Relaxed point defects in AgZn2AlO4 (I-42m)

Each is one defect in a periodic cell, named by the atoms that it adds and removes. Nearby atoms may have rearranged, and its site needn't be the most stable one. Unless it was free, the lattice is the bulk crystal's, which may come from another functional.

Ag in place of one O atom (Ag9Al8O31Zn16, charge +2, atomic moments summing to 0.8 μB), loosely relaxed in r2SCAN:
64
Lattice="-9.6329 0 0 0 -9.6329 0 -4.8165 -4.8165 8.3551" pbc="T T T"
Al -2.355 -7.24 0.009
Al -7.264 -2.307 0.024
Ag -4.796 -0.202 0.018
Al -2.325 -2.29 0.081
Ag -9.577 -9.547 0.344
O -6.119 -8.069 0.847
O -8.084 -6.073 0.797
O -3.36 -6.194 1.006
O -6.216 -3.316 1.016
O -1.389 -8.11 1.216
O -1.366 -3.242 1.228
O -8.137 -1.345 1.233
O -3.276 -1.332 1.228
Zn -9.563 -6.857 1.797
Zn -6.937 -9.514 1.892
Zn -4.758 -7.159 2.03
Zn -2.409 -4.756 2.024
Zn -7.178 -4.737 2.01
Zn -4.791 -2.36 2.041
Zn -2.374 -9.571 2.281
Zn -9.592 -2.344 2.276
O -5.737 -10.547 3.033
O -5.839 -5.811 2.997
O -10.587 -5.711 2.999
O -3.89 -3.857 2.966
O -3.838 -8.536 3.122
O -8.566 -3.831 3.097
Ag -9.122 -8.985 3.186
O -10.645 -10.626 3.51
Ag -7.311 -7.3 3.868
Ag -7.278 -11.807 4.142
Ag -11.766 -7.268 4.133
Al -9.563 -4.842 4.142
Al -4.851 -4.831 4.078
Al -4.851 -9.532 4.17
Ag -2.621 -2.586 4.284
O -3.84 -5.833 5.123
O -5.842 -3.833 5.141
O -5.889 -8.562 5.232
O -8.593 -5.876 5.214
O -10.567 -3.894 5.247
O -3.906 -10.538 5.278
Al -10.322 -10.306 5.275
O -8.679 -10.751 5.623
O -10.778 -8.669 5.641
Zn -4.865 -12.099 6.173
Zn -4.898 -7.098 6.204
Zn -7.131 -4.89 6.195
Zn -12.117 -4.849 6.162
Zn -7.231 -9.563 6.336
Zn -9.598 -7.196 6.348
Zn -9.435 -12.477 6.402
Zn -12.481 -9.434 6.462
O -11.083 -11.088 6.804
O -13.057 -13.046 7.179
O -6.227 -11.111 7.215
O -11.132 -6.194 7.221
O -8.047 -13.235 7.406
O -8.141 -8.109 7.361
O -13.249 -8.014 7.421
O -6.146 -6.121 7.359
Al -11.991 -11.986 8.093
Ag -9.694 -9.655 8.339
Ag -5.08 -9.563 8.337

Ag in place of one Zn atom (Ag9Al8O32Zn15, charge -1), relaxed in r2SCAN:
64
Lattice="-9.6329 0 0 0 -9.6329 0 -4.8165 -4.8165 8.3551" pbc="T T T"
Ag -9.58 -9.559 0.139
Ag -9.686 -4.9 0.16
O -1.627 -8.393 0.97
O -7.998 -6.052 0.979
O -6.223 -8.196 1.074
O -3.408 -6.253 1.075
O -6.226 -3.357 1.07
O -1.443 -3.352 1.052
O -8.192 -1.464 1.059
O -3.407 -1.458 1.068
Zn -7.149 -9.692 2.029
Zn -2.485 -4.754 2.028
Zn -2.456 -9.69 2.12
Zn -4.817 -7.223 2.098
Zn -7.179 -4.749 2.13
Zn -9.637 -2.406 2.063
Zn -4.815 -2.408 2.072
Ag -9.631 -7.224 2.181
O -10.608 -10.634 3.089
O -5.755 -10.637 3.083
O -3.863 -8.66 3.099
O -5.767 -5.784 3.098
O -8.661 -3.805 3.095
O -3.875 -3.808 3.086
O -8.433 -8.891 3.21
O -10.829 -5.55 3.207
Ag -11.953 -7.277 4.059
Ag -7.309 -7.163 4.071
Ag -7.194 -12.034 4.206
Ag -2.432 -12.042 4.203
Al -9.597 -9.7 4.201
Al -4.837 -9.629 4.198
Al -4.795 -4.815 4.2
Al -9.673 -4.74 4.205
O -8.644 -10.659 5.329
O -3.861 -10.603 5.296
O -10.586 -8.698 5.273
O -5.817 -8.635 5.264
O -3.819 -5.817 5.265
O -8.684 -5.747 5.276
O -10.63 -3.79 5.335
O -5.769 -3.842 5.299
Zn -7.217 -9.629 6.241
Zn -9.635 -7.224 6.211
Zn -12.058 -4.82 6.248
Zn -9.637 -12.038 6.281
Zn -4.816 -12.036 6.306
Zn -12.052 -9.629 6.272
Zn -4.818 -7.227 6.254
Zn -7.215 -4.812 6.271
O -8.239 -13.032 7.207
O -11.029 -11.041 7.21
O -13.046 -8.227 7.243
O -8.194 -8.177 7.209
O -11.076 -6.271 7.213
O -6.225 -6.221 7.237
O -12.988 -12.995 7.253
O -6.278 -11.079 7.251
Al -7.274 -12.072 8.325
Al -11.99 -12.004 8.327
Ag -9.62 -9.602 8.325
Al -12.047 -7.253 8.308
Al -7.223 -7.194 8.304
Ag -9.642 -4.843 8.321

Ag in place of one Al atom (Ag9Al7O32Zn16, charge -2), loosely relaxed in r2SCAN:
64
Lattice="-9.6329 0 0 0 -9.6329 0 -4.8165 -4.8165 8.3551" pbc="T T T"
Al -7.273 -7.248 0.025
Ag -9.567 -4.772 0.031
Al -2.404 -2.341 0.033
Ag -9.63 -9.557 0.182
O -3.44 -6.19 1.047
O -1.478 -3.441 1.048
O -3.501 -1.421 1.048
O -6.239 -8.186 1.093
O -1.503 -8.1 1.114
O -8.221 -6.242 1.105
O -6.235 -3.416 1.094
O -8.145 -1.466 1.057
Zn -2.561 -9.516 1.987
Zn -9.584 -2.477 1.996
Zn -7.238 -9.656 2.102
Zn -4.848 -7.166 2.061
Zn -7.222 -4.841 2.08
Zn -2.445 -4.813 2.085
Zn -4.845 -2.408 2.099
Zn -9.671 -7.248 2.153
O -10.795 -10.682 2.492
O -8.586 -8.597 2.929
O -5.802 -10.624 3.115
O -3.916 -8.598 3.065
O -10.645 -5.758 3.078
O -5.797 -5.772 3.098
O -8.637 -3.869 3.067
O -3.837 -3.806 3.102
Ag -11.923 -11.941 4.066
Ag -7.288 -7.301 4.12
Ag -9.623 -10.307 4.179
Al -4.823 -9.614 4.181
Ag -11.982 -7.294 4.241
Al -9.637 -4.814 4.174
Al -4.823 -4.787 4.177
Ag -7.363 -11.951 4.286
O -3.846 -10.627 5.247
O -5.723 -8.594 5.299
O -8.631 -5.759 5.271
O -3.846 -5.769 5.258
O -10.637 -3.866 5.276
O -5.81 -3.806 5.251
O -10.684 -8.615 5.408
O -8.473 -10.679 5.878
Zn -12.037 -9.657 6.248
Zn -9.602 -7.262 6.184
Zn -9.688 -12.116 6.347
Zn -4.797 -12.05 6.26
Zn -4.792 -7.161 6.301
Zn -12.047 -4.839 6.269
Zn -7.199 -4.818 6.271
Zn -7.069 -9.517 6.383
O -8.142 -8.097 7.24
O -11.049 -6.25 7.234
O -13.032 -13.051 7.259
O -8.167 -13.076 7.304
O -11.126 -11.101 7.286
O -6.135 -11.059 7.315
O -13.027 -8.185 7.256
O -6.202 -6.188 7.311
Ag -9.643 -9.564 8.172
Ag -9.708 -14.417 8.32
Al -7.243 -11.977 8.321
Al -11.994 -7.248 8.323

Ag in place of one Al atom (Ag9Al7O32Zn16, charge -1, atomic moments summing to 0.9 μB), loosely relaxed in r2SCAN:
64
Lattice="-9.6329 0 0 0 -9.6329 0 -4.8165 -4.8165 8.3551" pbc="T T T"
Al -7.272 -7.244 0.03
Ag -9.566 -4.794 0.047
Al -2.421 -2.353 0.007
Ag -9.633 -9.561 0.138
O -1.488 -3.435 1.04
O -3.489 -1.427 1.05
O -6.236 -8.19 1.093
O -1.475 -8.118 1.13
O -8.223 -6.263 1.136
O -3.426 -6.201 1.059
O -6.246 -3.407 1.093
O -8.157 -1.452 1.056
Zn -9.603 -2.483 1.936
Zn -2.574 -9.52 1.969
Zn -7.207 -9.659 2.084
Zn -4.844 -7.169 2.069
Zn -7.232 -4.826 2.078
Zn -2.443 -4.817 2.09
Zn -4.843 -2.417 2.097
Zn -9.658 -7.263 2.181
O -10.788 -10.668 2.549
O -8.556 -8.623 2.977
O -5.809 -10.641 3.119
O -3.912 -8.609 3.064
O -10.635 -5.76 3.087
O -5.797 -5.757 3.084
O -8.656 -3.832 3.065
O -3.819 -3.793 3.114
Ag -11.888 -11.957 4.073
Ag -7.252 -7.26 4.137
Ag -9.628 -10.222 4.163
Al -4.821 -9.63 4.177
Ag -12.004 -7.273 4.236
Al -9.64 -4.798 4.176
Al -4.821 -4.78 4.175
Ag -7.374 -11.966 4.273
O -3.83 -10.646 5.23
O -5.822 -3.8 5.241
O -5.729 -8.617 5.296
O -8.644 -5.756 5.269
O -3.848 -5.764 5.26
O -10.623 -3.827 5.284
O -10.708 -8.633 5.391
O -8.488 -10.674 5.797
Zn -9.618 -7.265 6.174
Zn -4.8 -12.054 6.251
Zn -12.067 -9.657 6.268
Zn -4.798 -7.169 6.286
Zn -12.047 -4.83 6.266
Zn -7.2 -4.82 6.267
Zn -9.671 -12.113 6.414
Zn -7.07 -9.532 6.39
O -8.163 -8.116 7.221
O -11.055 -6.255 7.218
O -8.156 -13.067 7.315
O -13.026 -13.04 7.254
O -11.12 -11.086 7.297
O -6.144 -11.064 7.308
O -13.041 -8.189 7.263
O -6.211 -6.198 7.299
Ag -9.634 -9.567 8.212
Al -7.219 -11.987 8.346
Al -12.004 -7.241 8.32
Ag -9.705 -4.799 8.314

Zn in place of one O atom (Ag8Al8O31Zn17, charge +2), loosely relaxed in r2SCAN:
64
Lattice="-9.6329 0 0 0 -9.6329 0 -4.8165 -4.8165 8.3551" pbc="T T T"
Al -2.37 -2.365 0.017
Ag -9.565 -9.554 0.285
O -1.537 -8.178 1.044
O -8.186 -1.526 1.043
O -3.452 -6.247 1.115
O -6.246 -3.435 1.122
O -1.439 -3.383 1.126
O -3.379 -1.432 1.13
O -6.371 -8.239 1.177
O -8.245 -6.366 1.168
Zn -10.119 -6.73 1.742
Zn -6.773 -10.103 1.803
Zn -2.431 -9.62 2.126
Zn -2.536 -4.742 2.09
Zn -4.742 -2.518 2.097
Zn -9.628 -2.432 2.118
Zn -4.837 -7.206 2.175
Zn -7.207 -4.832 2.165
Zn -8.15 -8.12 2.336
O -10.464 -10.463 2.985
O -3.888 -8.685 3.069
O -8.688 -3.888 3.058
O -5.69 -10.769 3.178
O -5.875 -5.868 3.186
O -10.773 -5.691 3.155
O -3.866 -3.86 3.185
Ag -11.944 -11.944 4.077
Al -4.787 -9.67 4.225
Al -9.553 -9.554 4.187
Ag -2.458 -7.273 4.228
Al -4.863 -4.856 4.244
Al -9.675 -4.793 4.208
Ag -7.288 -2.461 4.227
Ag -7.365 -7.375 4.482
O -3.802 -10.657 5.298
O -8.637 -10.577 5.275
O -5.761 -8.678 5.315
O -10.571 -8.624 5.269
O -8.674 -5.764 5.297
O -3.857 -5.824 5.315
O -5.83 -3.851 5.316
O -10.66 -3.812 5.284
Zn -9.677 -12.01 6.206
Zn -11.991 -9.67 6.21
Zn -4.83 -12.07 6.253
Zn -7.216 -9.641 6.304
Zn -9.64 -7.202 6.303
Zn -4.81 -7.217 6.32
Zn -12.071 -4.828 6.25
Zn -7.227 -4.81 6.317
O -8.315 -13.029 7.23
O -13.011 -8.298 7.229
O -8.15 -8.144 7.246
O -13.038 -13.039 7.255
O -6.274 -11.091 7.285
O -11.042 -11.048 7.294
O -11.086 -6.262 7.28
O -6.18 -6.176 7.332
Al -12.049 -12.049 8.295
Al -7.366 -12.037 8.304
Ag -9.585 -9.573 8.294
Ag -4.88 -9.59 8.283
Al -12.029 -7.345 8.307
Ag -9.618 -4.871 8.344

Zn in place of one O atom (Ag8Al8O31Zn17, charge +4), loosely relaxed in r2SCAN:
64
Lattice="-9.6329 0 0 0 -9.6329 0 -4.8165 -4.8165 8.3551" pbc="T T T"
O -3.319 -6.201 1.017
O -6.204 -3.314 1.02
O -1.448 -8.232 1.071
O -1.413 -3.354 1.08
O -8.233 -1.443 1.076
O -3.359 -1.408 1.089
O -6.33 -8.2 1.225
O -8.196 -6.334 1.231
Zn -6.886 -9.974 1.798
Zn -9.975 -6.883 1.791
Zn -2.401 -9.643 2.093
Zn -4.565 -7.185 2.08
Zn -2.459 -4.721 2.057
Zn -7.188 -4.565 2.081
Zn -4.729 -2.451 2.066
Zn -9.651 -2.395 2.089
Zn -7.175 -7.185 2.71
O -10.471 -10.466 3.006
O -5.81 -5.807 2.96
O -8.699 -3.859 3.045
O -5.754 -10.725 3.104
O -3.864 -8.693 3.051
O -10.731 -5.746 3.092
O -3.833 -3.83 3.112
Al -9.681 -4.819 4.146
Al -4.846 -4.844 4.134
Ag -12.005 -11.995 4.242
Ag -7.286 -12.045 4.19
Al -4.824 -9.673 4.154
Ag -12.038 -7.279 4.178
Al -9.909 -9.902 4.512
Ag -7.372 -7.372 5.061
O -5.86 -8.715 5.247
O -8.72 -5.86 5.234
O -3.878 -5.842 5.208
O -5.842 -3.877 5.208
O -3.857 -10.63 5.27
O -10.636 -3.853 5.263
O -8.685 -10.693 5.399
O -10.701 -8.681 5.4
Zn -4.823 -12.122 6.178
Zn -12.127 -4.817 6.176
Zn -4.768 -7.214 6.263
Zn -7.229 -4.761 6.252
Zn -9.702 -12.159 6.37
Zn -7.257 -9.771 6.404
Zn -12.164 -9.692 6.376
Zn -9.779 -7.246 6.4
O -6.303 -6.287 7.142
O -6.199 -11.161 7.245
O -8.215 -8.202 7.245
O -11.167 -6.191 7.244
O -13.074 -13.069 7.253
O -8.255 -13.094 7.29
O -11.118 -11.113 7.295
O -13.101 -8.246 7.295
Al -12.109 -12.107 8.33
Al -7.242 -12.095 8.306
Ag -9.666 -9.661 8.324
Ag -4.906 -9.659 8.328
Al -12.098 -7.234 8.309
Al -7.222 -7.21 8.342
Ag -9.657 -4.906 8.324
Ag -4.886 -4.888 8.316

Zn in place of one O atom (Ag8Al8O31Zn17, charge +3, atomic moments summing to 0.7 μB), loosely relaxed in r2SCAN:
64
Lattice="-9.6329 0 0 0 -9.6329 0 -4.8165 -4.8165 8.3551" pbc="T T T"
Al -2.393 -2.388 0.014
Ag -4.82 -0.074 0.016
O -3.342 -6.224 1.04
O -6.225 -3.336 1.046
O -6.308 -8.19 1.144
O -1.46 -8.241 1.085
O -8.191 -6.306 1.146
O -1.415 -3.351 1.121
O -8.242 -1.455 1.091
O -3.351 -1.415 1.129
Zn -9.923 -6.96 1.85
Zn -6.99 -9.907 1.886
Zn -2.394 -9.642 2.139
Zn -4.644 -7.207 2.067
Zn -2.458 -4.754 2.067
Zn -7.213 -4.642 2.063
Zn -9.646 -2.395 2.136
Zn -4.761 -2.448 2.077
Zn -7.334 -7.333 2.663
O -5.907 -5.903 3.01
O -5.752 -10.69 3.095
O -10.446 -10.445 3.053
O -3.865 -8.677 3.069
O -10.698 -5.746 3.086
O -8.681 -3.862 3.068
O -3.903 -3.899 3.07
Al -4.901 -4.897 4.126
Ag -2.389 -2.385 4.091
Ag -7.275 -12.029 4.171
Al -4.813 -9.669 4.176
Ag -12.032 -7.266 4.165
Al -9.677 -4.812 4.169
Al -9.703 -9.699 4.413
Ag -7.46 -7.461 5.018
O -3.827 -10.656 5.248
O -3.893 -5.852 5.208
O -5.856 -3.889 5.206
O -10.662 -3.829 5.242
O -5.8 -8.737 5.319
O -8.74 -5.803 5.308
O -8.646 -10.645 5.386
O -10.646 -8.635 5.38
Zn -4.829 -12.12 6.16
Zn -12.124 -4.824 6.163
Zn -9.682 -12.119 6.297
Zn -12.113 -9.674 6.297
Zn -4.783 -7.232 6.27
Zn -7.243 -4.779 6.263
Zn -7.216 -9.757 6.427
Zn -9.763 -7.204 6.428
O -13.069 -13.062 7.219
O -11.095 -11.093 7.241
O -6.286 -6.276 7.181
O -8.262 -13.067 7.275
O -6.188 -11.171 7.269
O -13.062 -8.25 7.276
O -8.208 -8.198 7.286
O -11.171 -6.176 7.272
Al -12.089 -12.084 8.268
Al -7.249 -12.097 8.321
Ag -9.674 -9.666 8.326
Ag -4.896 -9.63 8.334
Al -12.095 -7.236 8.326
Ag -4.858 -4.859 8.328

Zn in place of one Al atom (Ag8Al7O32Zn17, charge -1), relaxed in r2SCAN:
64
Lattice="-9.6329 0 0 0 -9.6329 0 -4.8165 -4.8165 8.3551" pbc="T T T"
Ag -9.633 -4.817 0.005
Al -2.408 -2.399 -0.001
Ag -4.815 -0.001 0.002
Ag -9.633 -9.632 0.062
O -6.227 -8.188 1.073
O -1.454 -8.184 1.106
O -8.191 -6.225 1.079
O -3.399 -6.238 1.089
O -6.241 -3.396 1.086
O -1.449 -3.41 1.074
O -8.186 -1.452 1.109
O -3.412 -1.444 1.082
Zn -7.212 -9.633 2.073
Zn -2.429 -9.626 2.081
Zn -9.643 -7.206 2.077
Zn -4.827 -7.214 2.082
Zn -7.222 -4.817 2.083
Zn -2.424 -4.811 2.083
Zn -9.636 -2.425 2.075
Zn -4.819 -2.417 2.083
O -10.694 -10.69 2.941
O -8.581 -8.575 2.937
O -5.78 -10.611 3.068
O -3.86 -8.645 3.071
O -10.622 -5.775 3.07
O -5.797 -5.79 3.079
O -8.657 -3.855 3.069
O -3.847 -3.841 3.078
Ag -12.027 -12.024 4.178
Ag -7.246 -12.022 4.179
Zn -9.629 -9.639 4.175
Al -4.821 -9.629 4.175
Ag -12.017 -7.248 4.197
Ag -7.247 -7.246 4.179
Al -9.639 -4.814 4.176
Al -4.822 -4.815 4.173
O -3.861 -10.613 5.282
O -5.778 -8.649 5.285
O -8.654 -5.775 5.281
O -3.846 -5.79 5.269
O -10.618 -3.856 5.285
O -5.794 -3.842 5.27
O -8.574 -10.689 5.418
O -10.684 -8.583 5.416
Zn -9.639 -12.056 6.277
Zn -4.826 -12.048 6.267
Zn -12.063 -9.634 6.275
Zn -7.207 -9.626 6.282
Zn -9.635 -7.204 6.276
Zn -4.819 -7.21 6.27
Zn -12.057 -4.818 6.268
Zn -7.219 -4.812 6.267
O -11.087 -11.081 7.244
O -8.187 -8.178 7.246
O -13.034 -13.025 7.262
O -8.191 -13.041 7.274
O -6.226 -11.076 7.277
O -13.047 -8.185 7.273
O -11.083 -6.221 7.275
O -6.242 -6.234 7.265
Ag -9.635 -9.634 8.294
Al -12.05 -12.044 8.351
Al -7.233 -12.035 8.354
Al -12.041 -7.228 8.353

Al in place of one O atom (Ag8Al9O31Zn16, charge +3), loosely relaxed in r2SCAN:
64
Lattice="-9.6329 0 0 0 -9.6329 0 -4.8165 -4.8165 8.3551" pbc="T T T"
Al -2.311 -7.321 0.039
Al -7.305 -2.292 0.032
Ag -4.829 -4.832 0.149
Al -2.398 -2.41 0.063
Ag -4.769 -0.035 0.059
O -8.177 -6.174 1.035
O -6.186 -8.16 1.057
O -3.284 -6.353 1.138
O -6.35 -3.282 1.13
O -1.222 -8.342 1.166
O -1.418 -3.37 1.172
O -3.339 -1.434 1.19
O -8.341 -1.22 1.156
Al -9.533 -9.533 1.555
Zn -4.813 -7.152 2.118
Zn -9.56 -6.939 2.137
Zn -7.159 -4.82 2.096
Zn -2.457 -4.82 2.08
Zn -4.815 -2.458 2.077
Zn -2.625 -9.618 2.223
Zn -6.968 -9.548 2.162
Zn -9.619 -2.635 2.203
O -10.355 -10.36 2.92
O -5.691 -10.625 3.084
O -10.639 -5.703 3.097
O -3.882 -3.881 3.076
O -3.859 -8.549 3.178
O -5.912 -5.902 3.176
O -8.558 -3.875 3.162
Ag -7.738 -7.72 3.829
Ag -7.186 -11.954 4.198
Al -4.834 -9.584 4.218
Al -4.878 -4.862 4.162
Al -9.588 -4.84 4.216
Ag -12.089 -12.09 4.284
Ag -11.965 -7.169 4.287
Al -9.59 -9.606 4.379
O -5.963 -8.626 5.185
O -8.622 -5.962 5.186
O -3.8 -10.533 5.286
O -3.87 -5.789 5.289
O -10.53 -3.799 5.28
O -5.81 -3.849 5.278
O -8.635 -10.64 5.374
O -10.618 -8.639 5.37
Zn -4.838 -11.959 6.169
Zn -4.883 -7.311 6.158
Zn -7.313 -4.873 6.161
Zn -11.952 -4.828 6.173
Zn -9.57 -12.077 6.4
Zn -12.055 -9.581 6.392
Zn -7.217 -9.64 6.39
Zn -9.629 -7.212 6.396
O -12.979 -12.981 7.219
O -8.118 -13.105 7.304
O -6.201 -11.107 7.308
O -11.021 -11.031 7.258
O -13.074 -8.097 7.283
O -6.27 -6.269 7.27
O -11.085 -6.185 7.303
O -8.216 -8.22 7.367
Ag -4.807 -4.807 7.46
Al -12.007 -12.003 8.337
Ag -4.843 -9.572 8.268

Al in place of one O atom (Ag8Al9O31Zn16, charge +5), loosely relaxed in r2SCAN:
64
Lattice="-9.6329 0 0 0 -9.6329 0 -4.8165 -4.8165 8.3551" pbc="T T T"
Al -7.327 -7.329 0.056
O -3.308 -6.189 0.977
O -6.187 -3.298 0.978
O -1.409 -3.347 0.99
O -3.353 -1.397 1
O -1.448 -8.239 1.064
O -8.236 -1.44 1.074
O -6.397 -8.184 1.436
O -8.184 -6.405 1.429
Zn -6.905 -10.038 1.884
Zn -10.042 -6.897 1.855
Zn -2.454 -4.672 1.992
Zn -9.696 -2.379 2.043
Zn -4.676 -2.445 2.002
Zn -2.385 -9.684 2.053
Zn -4.351 -7.203 2.152
Zn -7.191 -4.344 2.161
Al -7.021 -7.016 2.626
O -5.818 -5.81 2.944
O -10.499 -10.495 3.017
O -5.683 -10.77 3.101
O -3.796 -8.729 3.097
O -10.773 -5.679 3.08
O -8.736 -3.793 3.08
O -3.835 -3.833 3.072
Al -4.826 -4.826 4.122
Ag -7.273 -11.971 4.22
Al -4.791 -9.708 4.169
Ag -11.947 -7.264 4.207
Al -9.715 -4.786 4.153
Ag -12.031 -12.018 4.27
Al -9.957 -9.951 4.536
Ag -7.425 -7.428 4.947
O -5.888 -8.72 5.177
O -8.726 -5.885 5.162
O -3.87 -5.852 5.172
O -5.845 -3.87 5.176
O -3.857 -10.651 5.319
O -10.657 -3.853 5.303
O -8.726 -10.726 5.432
O -10.737 -8.727 5.438
Zn -4.819 -12.154 6.201
Zn -4.771 -7.237 6.213
Zn -12.158 -4.815 6.191
Zn -7.247 -4.761 6.207
Zn -9.74 -12.171 6.433
Zn -7.254 -9.798 6.376
Zn -12.174 -9.734 6.449
Zn -9.812 -7.243 6.368
O -6.308 -6.293 7.043
O -8.203 -8.184 7.13
O -6.181 -11.154 7.245
O -11.161 -6.17 7.244
O -13.098 -13.098 7.331
O -8.25 -13.113 7.283
O -13.117 -8.238 7.289
O -11.135 -11.138 7.42
Al -7.228 -12.107 8.282
Ag -4.858 -9.7 8.328
Ag -9.619 -9.615 8.284
Al -12.109 -7.215 8.286
Al -7.219 -7.205 8.251
Ag -4.948 -4.955 8.273
Ag -9.705 -4.855 8.335

Al in place of one O atom (Ag8Al9O31Zn16, charge +4, atomic moments summing to 0.7 μB), loosely relaxed in r2SCAN:
64
Lattice="-9.6329 0 0 0 -9.6329 0 -4.8165 -4.8165 8.3551" pbc="T T T"
Ag -4.849 -9.634 0.024
O -3.328 -6.209 0.982
O -6.211 -3.324 0.989
O -1.419 -3.348 1.031
O -3.354 -1.415 1.041
O -1.466 -8.247 1.103
O -8.246 -1.46 1.111
O -6.37 -8.172 1.341
O -8.17 -6.374 1.343
Zn -9.991 -6.97 1.923
Zn -6.996 -9.983 1.967
Zn -2.457 -4.712 2.004
Zn -4.721 -2.449 2.015
Zn -2.384 -9.698 2.107
Zn -4.426 -7.228 2.118
Zn -7.227 -4.431 2.121
Zn -9.703 -2.383 2.101
Al -7.104 -7.108 2.583
O -5.901 -5.898 2.993
O -3.908 -3.905 3.027
O -5.689 -10.734 3.098
O -10.473 -10.471 3.082
O -3.802 -8.713 3.11
O -10.739 -5.685 3.081
O -8.719 -3.801 3.101
Al -4.88 -4.875 4.119
Ag -2.42 -2.414 4.103
Ag -7.27 -11.964 4.217
Al -4.782 -9.702 4.196
Ag -11.963 -7.252 4.211
Al -9.71 -4.781 4.184
Al -9.754 -9.75 4.469
Ag -7.703 -7.707 4.792
O -3.887 -5.856 5.178
O -8.735 -5.831 5.236
O -5.863 -3.881 5.174
O -3.819 -10.676 5.295
O -5.828 -8.731 5.252
O -10.682 -3.821 5.285
O -8.681 -10.678 5.447
O -10.681 -8.67 5.439
Zn -4.815 -12.158 6.168
Zn -4.825 -7.246 6.211
Zn -12.159 -4.813 6.171
Zn -7.259 -4.82 6.201
Zn -9.714 -12.136 6.369
Zn -7.167 -9.799 6.408
Zn -12.131 -9.705 6.371
Zn -9.802 -7.158 6.406
O -8.178 -8.169 7.132
O -6.27 -6.257 7.121
O -13.087 -13.082 7.294
O -8.236 -13.094 7.258
O -6.139 -11.176 7.288
O -13.088 -8.222 7.261
O -11.171 -6.129 7.291
O -11.108 -11.107 7.363
Ag -9.605 -9.596 8.247
Al -12.117 -12.114 8.341
Al -7.222 -12.119 8.296
Ag -4.832 -9.654 8.333
Al -12.115 -7.208 8.302
Al -7.207 -7.195 8.271
Ag -4.901 -4.907 8.33

Al in place of one Ag atom (Ag7Al9O32Zn16, charge +2), loosely relaxed in r2SCAN:
64
Lattice="-9.6329 0 0 0 -9.6329 0 -4.8165 -4.8165 8.3551" pbc="T T T"
Al -7.321 -7.322 0.032
Ag -9.63 -4.818 0.007
Ag -4.817 -4.814 0.001
Al -2.308 -2.309 0.033
Ag -4.812 -0.003 0.005
O -1.148 -8.484 0.825
O -8.477 -1.155 0.842
O -6.279 -8.245 1.102
O -3.27 -6.365 1.089
O -8.245 -6.285 1.106
O -1.39 -3.355 1.104
O -6.367 -3.267 1.089
O -3.35 -1.391 1.107
Zn -4.81 -7.246 2.023
Zn -7.249 -4.81 2.021
Zn -2.389 -4.826 2.025
Zn -4.826 -2.387 2.023
Zn -2.411 -9.666 2.178
Zn -7.222 -9.596 2.177
Zn -9.607 -7.228 2.169
Zn -9.67 -2.413 2.177
O -5.79 -5.788 2.974
O -3.844 -3.843 2.975
O -10.598 -10.598 3.133
O -5.804 -10.607 3.069
O -8.67 -8.669 3.132
O -3.827 -8.655 3.069
O -10.61 -5.808 3.068
O -8.657 -3.829 3.068
Al -4.817 -4.816 4.081
Ag -7.272 -11.994 4.185
Al -4.818 -9.629 4.172
Ag -11.988 -7.277 4.183
Ag -7.177 -7.175 4.181
Al -9.636 -4.815 4.17
Ag -2.459 -2.457 4.186
Al -9.633 -9.633 4.266
O -3.852 -5.78 5.217
O -5.777 -3.854 5.221
O -3.841 -10.616 5.277
O -5.791 -8.642 5.278
O -8.648 -5.79 5.275
O -10.619 -3.84 5.278
O -8.658 -10.605 5.374
O -10.602 -8.662 5.377
Zn -4.851 -12.032 6.171
Zn -4.783 -7.226 6.174
Zn -12.035 -4.853 6.171
Zn -7.231 -4.782 6.169
Zn -9.64 -12.061 6.327
Zn -12.062 -9.637 6.329
Zn -7.201 -9.621 6.325
Zn -9.623 -7.201 6.326
O -8.168 -13.06 7.242
O -6.207 -11.095 7.243
O -13.061 -8.168 7.243
O -11.095 -6.204 7.243
O -11.184 -11.183 7.255
O -8.081 -8.08 7.258
O -13.303 -13.296 7.514
O -5.97 -5.962 7.512
Al -7.129 -12.136 8.315
Al -12.139 -7.125 8.314
Al -14.442 -4.825 8.353

Al in place of one Zn atom (Ag8Al9O32Zn15, charge +1), relaxed in r2SCAN:
64
Lattice="-9.6329 0 0 0 -9.6329 0 -4.8165 -4.8165 8.3551" pbc="T T T"
Ag -4.81 -9.617 0.009
Ag -4.817 -4.835 0.008
Al -7.229 -2.389 0.015
Al -2.404 -2.42 0.018
O -6.276 -8.197 1.112
O -3.357 -6.254 1.118
O -6.263 -3.393 1.102
O -1.426 -3.405 1.121
O -8.207 -1.412 1.121
O -3.369 -1.421 1.109
O -1.297 -8.055 1.156
O -8.337 -6.395 1.154
Zn -7.241 -9.617 2.09
Zn -2.396 -9.617 2.083
Al -9.634 -7.222 2.083
Zn -4.819 -7.226 2.071
Zn -7.239 -4.828 2.077
Zn -2.398 -4.828 2.09
Zn -9.633 -2.407 2.099
Zn -4.819 -2.406 2.085
O -8.802 -8.518 3.01
O -10.464 -5.927 3.012
O -5.815 -5.798 3.046
O -10.604 -10.58 3.053
O -5.804 -10.592 3.063
O -3.82 -8.646 3.05
O -8.659 -3.865 3.052
O -3.832 -3.852 3.064
Al -4.835 -4.819 4.15
Ag -7.24 -12.037 4.176
Al -9.664 -9.593 4.168
Al -4.803 -9.625 4.152
Ag -12.065 -7.2 4.23
Ag -7.199 -7.244 4.232
Al -9.6 -4.851 4.167
Ag -12.024 -2.409 4.174
O -8.67 -10.576 5.245
O -10.594 -3.869 5.244
O -3.829 -10.602 5.254
O -5.779 -8.658 5.263
O -10.625 -8.633 5.286
O -8.64 -5.813 5.286
O -3.857 -5.788 5.259
O -5.807 -3.844 5.255
Zn -4.818 -12.04 6.217
Zn -9.636 -12.036 6.261
Zn -12.048 -9.63 6.269
Zn -7.224 -9.627 6.257
Zn -9.632 -7.223 6.308
Zn -4.821 -7.219 6.263
Zn -12.041 -4.821 6.251
Zn -7.221 -4.813 6.272
O -13.04 -13.033 7.234
O -6.224 -11.045 7.241
O -8.173 -12.998 7.277
O -11.097 -11.075 7.278
O -13.016 -8.181 7.26
O -8.196 -8.212 7.271
O -6.253 -6.257 7.265
O -11.068 -6.232 7.268
Ag -4.79 -9.603 8.306
Ag -4.834 -4.84 8.306
Al -12.079 -12.073 8.351
Al -7.188 -12.007 8.354
